Relaxed structures from a DFT study of interstitial O in amorphous InGaZnO4 of low density (5.24 g/cm³)

They can include metastable forms and reference structures, such as a clean host or a free molecule. Learned potentials proposed many of the starting structures, and made any amorphous part.

A periodic cell (24 Ga, 24 In, 97 O and 24 Zn atoms, charge -1, net moment 1 μB), relaxed in HSE06:
169
Lattice="13.1922 0 0 0 13.1922 0 0 0 13.1922" pbc="T T T"
In 4.412 11.329 0.047
O 6.315 0.978 0.169
O 11.513 2.672 0.314
O 9.915 6.698 0.329
In 11.534 0.462 0.388
O 6.052 8.324 0.397
O 12.222 11.682 0.538
O 2.595 12.334 0.524
Ga 8.076 0.823 0.647
Zn 12.941 3.932 0.839
O 0.547 0.788 0.92
O 7.21 5.412 0.936
Ga 9.97 3.357 1.098
O 12.886 5.931 1.273
O 8.585 2.323 1.549
O 1.361 9.716 1.547
Zn 7.148 11.24 1.566
In 0.913 11.789 1.647
In 4.697 0.884 1.673
O 3.363 4.548 1.736
Zn 4.479 6.193 1.7
O 5.214 12.068 1.803
O 2.754 7.267 2.001
O 8.242 12.763 1.974
In 10.902 6.528 2.149
Zn 1.272 2.011 2.252
Zn 5.89 8.64 2.347
In 1.558 5.622 2.401
O 10.959 0.47 2.502
O 10.378 4.506 2.466
Ga 7.506 5.954 2.626
O 0.613 3.757 2.747
O 4.221 9.579 2.691
O 3.035 1.555 2.845
Ga 2.524 8.921 2.79
O 7.269 9.858 2.876
O 5.628 2.151 3.027
O 5.813 6.723 2.988
Zn 7.497 2.554 3.08
Zn 4.016 3.303 3.108
O 8.965 6.99 3.101
Ga 9.346 0.005 3.421
O 13.092 11.804 3.418
O 7.415 4.407 3.632
O 11.919 7.53 3.671
Ga 12.283 0.196 3.778
In 4.599 11.302 3.781
O 2.63 11.911 3.794
Zn 8.405 8.738 3.971
O 0.486 1.401 4.074
O 8.698 1.502 4.335
Zn 10.102 4.63 4.372
O 1.37 6.204 4.382
O 1.763 9.186 4.459
O 5.873 12.822 4.458
O 4.101 4.417 4.631
O 9.146 11.761 4.595
Zn 5.098 6.04 4.747
Zn 11.548 9.027 4.711
In 2.313 0.476 4.78
In 0.152 3.36 4.876
O 11.948 4.891 4.888
Ga 12.82 6.463 4.887
Zn 0.936 10.938 4.891
Zn 5.465 1.409 4.973
O 11.251 0.228 5.242
Ga 7.332 4.207 5.438
O 4.267 7.639 5.41
O 7.235 8.1 5.416
O 9.773 9.077 5.394
O 5.506 10.43 5.512
In 7.237 11.61 5.477
O 3.671 1.695 5.686
In 2.265 7.605 5.688
O 9.006 4.869 5.848
O 12.323 10.301 5.843
Zn 10.759 11.57 5.772
O 6.78 2.564 5.967
Ga 5.63 8.691 6.011
Ga 8.279 1.493 6.147
Ga 3.438 3.505 6.081
O 1.66 3.884 6.195
O 6.373 5.57 6.199
Zn 8.127 6.604 6.223
O 1.232 12.441 6.187
O 0.084 7.394 6.44
O 12.531 2.673 6.713
O 7.664 13.138 6.858
In 11.412 1.095 7.127
Ga 9.266 9.092 7.152
O 9.52 2.192 7.363
O 7.928 10.416 7.386
O 4.378 3.871 7.57
Zn 12.365 9.355 7.611
O 10.599 12.421 7.6
O 2.516 7.179 7.783
O 8.838 7.414 7.802
Zn 0.626 3.494 7.854
Zn 6.015 4.827 7.95
O 5.53 8.644 7.896
Ga 1.029 12.261 7.968
Ga 0.765 6.743 8.079
Zn 8.667 12.246 8.173
O 10.554 9.708 8.314
O 12.904 0.267 8.718
Ga 6.759 9.752 8.706
O 0.188 10.754 8.69
Ga 9.207 3.393 8.755
O 7.753 4.539 8.78
O 0.177 5.225 8.85
O 2.628 12.572 8.799
In 4.119 7.7 9.133
O 12.992 7.965 9.089
O 1.81 2.857 9.231
O 4.993 5.75 9.401
In 11.425 11.755 9.41
In 3.72 3.843 9.484
O 10.299 4.801 9.49
O 5.901 11.166 9.472
In 8.763 6.331 9.551
O 2.958 9.448 9.635
Zn 2.663 1.108 9.66
In 3.862 11.296 9.797
O 4.376 1.905 9.918
Zn 11.834 6.286 9.859
O 7.834 9.037 9.984
O 9.267 12.251 9.97
O 9.609 2.28 10.225
In 0.931 9.307 10.197
Zn 9.783 9.401 10.177
Ga 12.975 1.056 10.44
O 12.516 2.797 10.447
O 10.342 7.408 10.579
In 0.839 4.188 10.823
O 11.455 10.293 10.832
Ga 9.577 0.58 10.934
O 2.753 4.916 10.947
O 5.266 7.967 10.964
O 7.223 0.676 11.05
Zn 6.513 12.058 11.112
O 11.546 0.148 11.166
O 1.416 0.716 11.194
In 10.886 3.708 11.286
In 5.692 5.729 11.378
O 7.702 6.295 11.394
O 4.474 12.428 11.447
O 12.376 5.385 11.552
In 5.3 1.679 11.685
O 5.192 3.783 11.89
O 1.342 7.82 11.905
O 0.82 10.47 11.927
In 7.2 9.031 12.005
O 9.18 9.366 12.318
Ga 10.366 8.027 12.369
Ga 12.201 10.38 12.481
Ga 4.497 8.027 12.645
O 9.428 4.111 12.667
Zn 13.084 6.845 12.73
O 6.563 10.956 12.732
O 9.524 0.541 12.766
O 3.505 9.525 12.795
Ga 2.028 0.717 12.903
O 1.266 3.611 12.879
In 3.307 4.095 12.858
Ga 8.496 5.651 12.94
O 4.303 6.228 12.933
O 11.975 8.586 13.035
Ga 1.699 9.23 13.011
O 3.589 1.755 13.138

A periodic cell (24 Ga, 24 In, 97 O and 24 Zn atoms, charge -2), relaxed in r2SCAN:
169
Lattice="13.1922 0 0 0 13.1922 0 0 0 13.1922" pbc="T T T"
In 4.433 11.321 0.065
In 11.514 0.429 0.265
O 6.285 1.032 0.273
O 11.5 2.676 0.261
O 9.887 6.721 0.335
O 6.082 8.329 0.415
Ga 8.06 0.799 0.629
O 12.162 11.632 0.622
O 2.642 12.355 0.583
Zn 12.915 3.929 0.821
O 0.554 0.77 0.887
O 7.194 5.399 0.944
Ga 9.956 3.333 1.078
O 12.869 5.928 1.262
Zn 7.157 11.216 1.545
O 8.598 2.282 1.57
O 1.357 9.713 1.571
In 0.9 11.796 1.648
In 4.695 0.88 1.689
O 3.383 4.539 1.74
Zn 4.494 6.182 1.707
O 5.249 12.046 1.832
O 8.28 12.719 1.938
O 2.763 7.272 1.976
In 10.911 6.535 2.146
Zn 1.242 2.002 2.222
O 10.365 4.499 2.435
In 1.563 5.61 2.361
Zn 5.903 8.635 2.361
O 10.961 0.488 2.46
Ga 7.509 5.939 2.634
O 0.598 3.75 2.72
O 4.229 9.563 2.696
Ga 2.525 8.914 2.804
O 3.006 1.554 2.853
O 7.277 9.861 2.896
O 5.82 6.721 2.996
O 5.606 2.149 3.091
Zn 7.473 2.524 3.068
Zn 3.994 3.291 3.118
O 8.971 6.968 3.132
Ga 9.361 -0.001 3.393
O 13.088 11.811 3.443
O 7.419 4.382 3.631
O 11.939 7.574 3.649
Ga 12.262 0.21 3.761
In 4.61 11.297 3.792
O 2.626 11.897 3.813
Zn 8.427 8.742 3.967
O 0.47 1.413 4.06
O 8.68 1.481 4.319
Zn 10.061 4.62 4.332
O 1.367 6.185 4.348
O 1.75 9.184 4.468
O 5.89 12.822 4.485
O 4.077 4.425 4.624
O 9.19 11.746 4.579
Zn 5.092 6.026 4.734
Zn 11.589 9.047 4.729
In 2.3 0.49 4.775
O 11.915 4.91 4.832
In 0.134 3.378 4.862
Ga 12.815 6.469 4.855
Zn 0.947 10.948 4.902
Zn 5.462 1.401 5.007
O 11.242 0.264 5.245
Ga 7.325 4.174 5.443
O 4.261 7.632 5.372
O 7.246 8.095 5.403
O 9.793 9.063 5.37
O 5.508 10.414 5.524
In 7.269 11.578 5.467
O 3.666 1.7 5.713
In 2.255 7.579 5.686
O 9.01 4.834 5.845
Zn 10.786 11.602 5.789
O 12.339 10.323 5.87
O 6.78 2.537 6.003
Ga 5.629 8.666 6.001
Ga 8.298 1.469 6.142
Ga 3.425 3.517 6.085
O 1.647 3.91 6.195
O 6.375 5.568 6.171
Zn 8.147 6.583 6.17
O 1.203 12.47 6.19
O 0.093 7.374 6.415
O 12.512 2.725 6.718
O 7.733 13.096 6.86
Ga 9.272 9.071 7.127
In 11.428 1.114 7.159
O 9.524 2.217 7.341
O 7.922 10.391 7.379
O 4.381 3.913 7.556
O 10.669 12.413 7.639
O 8.891 7.371 7.738
Zn 12.336 9.441 7.659
O 2.513 7.147 7.784
Zn 0.633 3.492 7.862
Zn 6.013 4.87 7.939
O 5.526 8.586 7.883
Ga 1.027 12.3 7.981
Ga 0.743 6.761 8.078
Zn 8.733 12.191 8.178
O 10.518 9.711 8.31
O 12.948 0.343 8.737
Ga 9.196 3.435 8.722
Ga 6.759 9.695 8.695
O 0.177 10.814 8.725
O 7.739 4.585 8.771
O 2.658 12.577 8.777
O 0.167 5.235 8.863
O 12.96 7.994 9.06
O 1.832 2.87 9.221
In 4.085 7.706 9.155
O 5.002 5.772 9.403
In 3.745 3.861 9.492
O 10.289 4.817 9.495
In 8.744 6.393 9.549
O 5.875 11.046 9.529
Zn 2.741 1.115 9.63
O 2.895 9.428 9.648
In 11.447 11.898 9.574
In 3.83 11.265 9.834
O 4.418 1.935 9.919
Zn 11.81 6.252 9.851
O 7.867 8.909 9.921
O 9.324 12.27 9.986
O 9.581 2.288 10.172
In 0.842 9.346 10.232
Zn 9.821 9.41 10.154
O 12.534 2.795 10.438
Ga 13.084 1.074 10.491
O 10.365 7.413 10.575
O 7.145 0.658 10.847
In 0.846 4.21 10.831
O 11.549 10.235 10.817
Ga 8.987 0.678 10.858
O 2.773 4.934 10.968
O 5.272 7.991 10.983
Zn 6.492 12.086 11.095
O 1.554 0.761 11.184
O 11.832 0.036 11.308
In 10.87 3.65 11.284
In 5.703 5.738 11.388
O 7.707 6.35 11.419
O 4.455 12.424 11.46
O 12.355 5.376 11.564
In 5.441 1.666 11.655
O 5.244 3.784 11.884
O 1.309 7.822 11.904
In 7.196 9.021 11.956
O 0.837 10.499 11.996
O 9.193 9.401 12.248
Ga 10.362 8.036 12.36
Ga 12.201 10.382 12.518
O 9.465 0.597 12.658
O 9.386 4.094 12.653
Zn 13.056 6.84 12.719
Ga 4.511 8.027 12.681
O 6.576 10.952 12.724
O 3.503 9.517 12.808
Ga 2.083 0.72 12.913
O 1.263 3.628 12.893
In 3.338 4.038 12.859
Ga 8.487 5.65 12.949
O 4.312 6.226 12.949
Ga 1.699 9.209 13.037
O 3.615 1.786 13.145
O 11.962 8.577 13.07

A periodic cell (24 Ga, 24 In, 97 O and 24 Zn atoms, charge -2), relaxed in HSE06:
169
Lattice="13.1922 0 0 0 13.1922 0 0 0 13.1922" pbc="T T T"
In 4.404 11.324 0.067
In 11.506 0.435 0.263
O 6.293 1.05 0.287
O 11.507 2.669 0.283
O 9.9 6.684 0.312
O 6.064 8.357 0.38
Ga 8.068 0.81 0.639
O 12.133 11.626 0.587
O 2.598 12.322 0.573
Zn 12.93 3.913 0.838
O 0.553 0.769 0.886
O 7.205 5.406 0.929
Ga 9.968 3.339 1.08
O 12.873 5.923 1.27
O 8.61 2.292 1.569
O 1.348 9.709 1.556
Zn 7.141 11.241 1.558
In 0.84 11.776 1.584
In 4.712 0.892 1.7
O 3.379 4.541 1.734
Zn 4.475 6.193 1.688
O 5.215 12.057 1.827
O 8.282 12.73 1.945
O 2.747 7.268 1.986
In 10.898 6.526 2.133
Zn 1.265 1.974 2.242
Zn 5.889 8.638 2.337
O 10.374 4.502 2.439
In 1.563 5.602 2.361
O 10.975 0.456 2.463
Ga 7.506 5.94 2.617
O 0.62 3.734 2.727
O 4.221 9.57 2.702
Ga 2.52 8.918 2.793
O 3.029 1.54 2.867
O 7.272 9.851 2.867
O 5.816 6.718 2.975
O 5.619 2.152 3.093
Zn 7.489 2.53 3.071
Zn 4.002 3.293 3.117
O 8.963 6.979 3.086
O 13.142 11.825 3.421
Ga 9.373 13.181 3.397
O 7.427 4.392 3.624
O 11.912 7.522 3.666
Ga 12.283 0.197 3.757
In 4.631 11.292 3.802
O 2.679 11.882 3.934
Zn 8.407 8.726 3.956
O 0.488 1.399 4.073
O 8.708 1.478 4.317
Zn 10.097 4.609 4.344
O 1.376 6.176 4.34
O 1.75 9.166 4.459
O 5.916 12.813 4.478
O 4.084 4.426 4.626
O 9.19 11.743 4.587
Zn 5.103 6.035 4.732
In 2.306 0.479 4.812
Ga 12.827 6.433 4.85
Zn 11.563 8.997 4.754
In 0.16 3.351 4.869
O 11.945 4.867 4.853
Zn 0.971 10.948 4.904
Zn 5.473 1.391 5.005
O 11.262 0.245 5.236
Ga 7.34 4.178 5.431
O 4.263 7.628 5.401
O 7.228 8.073 5.393
O 9.768 9.021 5.382
O 5.54 10.414 5.516
In 7.277 11.596 5.483
O 3.676 1.696 5.709
In 2.257 7.57 5.67
O 9.015 4.851 5.832
Zn 10.801 11.591 5.787
O 12.335 10.298 5.854
O 6.81 2.539 5.983
Ga 5.631 8.673 6.006
Ga 8.32 1.472 6.134
Ga 3.438 3.509 6.077
O 1.661 3.889 6.191
O 6.374 5.544 6.174
Zn 8.126 6.579 6.197
O 1.171 12.48 6.213
O 0.105 7.341 6.4
O 12.541 2.687 6.715
O 7.753 13.108 6.857
In 11.449 1.092 7.141
Ga 9.237 9.055 7.131
O 9.556 2.203 7.332
O 7.917 10.401 7.376
O 4.384 3.877 7.56
O 10.702 12.402 7.644
Zn 12.317 9.488 7.681
O 2.513 7.164 7.774
O 8.784 7.391 7.794
Zn 0.637 3.499 7.861
Zn 6.017 4.834 7.94
O 5.528 8.619 7.888
Ga 1.017 12.307 8
Ga 0.748 6.769 8.067
Zn 8.761 12.191 8.165
O 10.493 9.68 8.293
Ga 9.216 3.408 8.713
O 7.76 4.546 8.746
Ga 6.739 9.751 8.7
O 12.939 0.344 8.764
O 0.182 10.818 8.754
O 2.65 12.591 8.779
O 0.188 5.245 8.86
In 4.098 7.701 9.125
O 12.972 7.999 9.057
O 1.826 2.865 9.229
O 4.994 5.756 9.392
In 3.718 3.862 9.472
O 10.309 4.802 9.476
In 8.76 6.322 9.545
O 5.84 11.125 9.467
O 2.906 9.422 9.637
In 11.444 11.949 9.61
Zn 2.765 1.116 9.663
Zn 11.822 6.27 9.848
In 3.811 11.263 9.806
O 4.418 1.976 9.98
O 7.833 9.064 9.982
O 9.334 12.331 9.973
Zn 9.797 9.413 10.144
O 9.582 2.3 10.182
In 0.877 9.327 10.218
Ga 13.099 1.094 10.505
O 12.544 2.809 10.465
O 10.334 7.409 10.562
In 0.852 4.221 10.835
O 11.472 10.279 10.814
O 7.129 0.692 10.87
Ga 8.967 0.703 10.87
O 5.254 7.98 10.949
O 2.783 4.91 10.968
Zn 6.42 12.129 11.075
O 1.559 0.774 11.2
O 11.848 0.065 11.327
In 10.878 3.662 11.276
In 5.681 5.752 11.375
O 7.701 6.282 11.378
O 12.359 5.385 11.547
O 4.4 12.38 11.454
In 5.476 1.743 11.69
O 1.31 7.819 11.899
O 5.262 3.818 11.959
In 7.199 9.103 11.991
O 0.798 10.469 11.973
O 9.187 9.382 12.313
Ga 10.341 8.015 12.35
Ga 12.165 10.363 12.492
O 9.408 4.087 12.649
Ga 4.505 8.042 12.639
O 9.46 0.601 12.662
Zn 13.057 6.835 12.725
O 6.549 11.001 12.723
O 3.491 9.519 12.808
Ga 2.092 0.707 12.923
O 1.27 3.662 12.889
In 3.336 4.039 12.863
Ga 8.484 5.632 12.924
O 4.304 6.251 12.933
O 11.948 8.563 13.033
Ga 1.688 9.209 13.024
O 3.616 1.776 13.167

A periodic cell (24 Ga, 24 In, 96 O and 24 Zn atoms), relaxed in r2SCAN:
168
Lattice="13.1922 0 0 0 13.1922 0 0 0 13.1922" pbc="T T T"
O 11.527 2.643 0.375
O 9.931 6.721 0.361
O 6.029 8.27 0.41
O 2.631 12.324 0.397
O 12.285 11.729 0.487
In 11.543 0.471 0.591
Ga 8.121 0.81 0.585
Zn 12.948 3.934 0.829
O 0.57 0.763 0.985
O 7.214 5.397 0.955
Ga 9.977 3.355 1.129
O 12.895 5.922 1.259
O 1.375 9.718 1.533
Zn 7.19 11.187 1.497
In 4.716 0.873 1.629
O 8.611 2.275 1.562
O 3.356 4.537 1.729
Zn 4.497 6.178 1.695
In 1.058 11.814 1.739
O 5.267 12.067 1.745
O 8.264 12.735 1.908
O 2.771 7.247 2
In 10.922 6.521 2.18
Zn 1.262 2.034 2.27
Zn 5.9 8.621 2.339
In 1.559 5.617 2.431
O 10.365 4.502 2.499
O 10.937 0.469 2.633
Ga 7.516 5.959 2.646
O 4.226 9.562 2.64
O 3.04 1.556 2.815
O 0.588 3.756 2.768
Ga 2.529 8.903 2.774
O 7.263 9.86 2.867
O 5.638 2.153 2.978
O 5.815 6.716 2.999
Zn 7.501 2.558 3.069
Zn 4.015 3.292 3.09
O 8.975 6.994 3.15
Ga 9.267 0.003 3.422
O 13.033 11.731 3.416
O 2.591 11.934 3.539
O 7.415 4.399 3.636
O 11.948 7.567 3.675
In 4.592 11.292 3.705
Ga 12.274 0.121 3.892
Zn 8.43 8.779 3.959
O 0.466 1.363 4.089
O 8.662 1.503 4.359
Zn 10.068 4.624 4.398
O 1.359 6.205 4.419
O 1.767 9.185 4.446
O 5.814 12.826 4.429
O 4.071 4.396 4.62
O 9.072 11.793 4.615
In 2.347 0.45 4.697
Zn 5.066 6.007 4.723
Zn 11.592 9.1 4.651
Zn 5.449 1.421 4.946
In 0.094 3.339 4.887
O 11.918 4.918 4.897
Ga 12.805 6.482 4.914
Zn 0.874 10.876 4.878
O 4.274 7.635 5.348
O 9.811 9.248 5.344
O 11.303 0.088 5.399
Ga 7.301 4.201 5.445
O 7.307 8.151 5.443
O 5.455 10.411 5.493
In 7.173 11.606 5.495
O 3.66 1.681 5.672
In 2.279 7.611 5.699
Zn 10.625 11.493 5.846
O 8.986 4.828 5.886
O 12.324 10.314 5.878
O 6.718 2.568 5.975
Ga 5.644 8.663 5.967
Ga 3.405 3.487 6.079
O 1.419 12.318 6.105
Ga 8.214 1.483 6.173
O 1.622 3.858 6.201
O 6.358 5.601 6.179
Zn 8.14 6.591 6.199
O 0.066 7.412 6.488
O 12.45 2.666 6.729
O 7.556 13.139 6.875
Ga 9.31 9.101 7.107
In 11.337 1.076 7.208
O 9.448 2.189 7.396
O 7.966 10.408 7.425
Zn 12.452 9.164 7.522
O 4.341 3.897 7.564
O 9.001 7.387 7.709
Zn 0.603 3.426 7.844
O 2.527 7.128 7.781
O 10.375 12.441 7.781
Zn 5.982 4.852 7.928
O 5.576 8.523 7.851
Ga 1.156 12.172 7.877
Ga 0.788 6.654 8.098
O 10.654 9.668 8.272
Zn 8.45 12.29 8.317
O 13.01 0.187 8.559
O 0.306 10.639 8.587
Ga 9.156 3.443 8.75
Ga 6.815 9.597 8.675
O 7.713 4.612 8.781
O 0.149 5.144 8.844
O 2.692 12.521 8.804
In 4.146 7.656 9.131
O 13.024 7.88 9.127
O 1.79 2.802 9.227
In 11.616 11.566 9.201
O 4.99 5.719 9.426
In 3.728 3.821 9.509
O 10.272 4.821 9.491
In 8.739 6.417 9.537
O 5.989 10.988 9.502
Zn 2.621 1.067 9.619
O 3.037 9.424 9.604
O 4.37 1.832 9.837
In 3.978 11.274 9.775
Zn 11.836 6.237 9.86
O 7.916 8.786 9.898
Zn 9.846 9.298 10.131
In 1.027 9.22 10.172
O 8.338 12.658 10.212
Ga 12.93 0.964 10.305
O 9.48 2.329 10.261
O 12.441 2.7 10.431
O 10.387 7.38 10.601
O 11.395 13.185 10.697
In 0.8 4.086 10.815
O 11.373 10.333 10.815
Ga 9.63 0.596 10.873
O 2.686 4.905 10.934
O 5.309 7.945 10.977
Zn 6.762 11.949 11.081
O 1.337 0.657 11.16
In 10.846 3.708 11.276
In 5.727 5.682 11.4
O 7.717 6.329 11.44
O 4.717 12.488 11.373
O 12.38 5.331 11.571
In 5.159 1.571 11.662
O 5.125 3.725 11.792
O 0.823 10.457 11.844
O 1.399 7.797 11.925
In 7.198 8.886 11.965
O 9.162 9.347 12.272
Ga 10.391 8.041 12.386
Ga 12.215 10.419 12.431
Ga 4.471 8.004 12.643
O 9.619 0.568 12.724
O 9.433 4.112 12.707
Zn 13.107 6.839 12.711
O 3.517 9.544 12.721
O 6.613 10.874 12.709
In 3.272 4.104 12.845
Ga 1.961 0.727 12.879
O 1.249 3.477 12.876
O 4.295 6.19 12.924
Ga 8.519 5.665 12.976
O 12.014 8.612 13
Ga 1.703 9.266 12.991
O 3.559 1.734 13.117
O 6.388 0.938 13.188
In 4.482 11.332 13.164
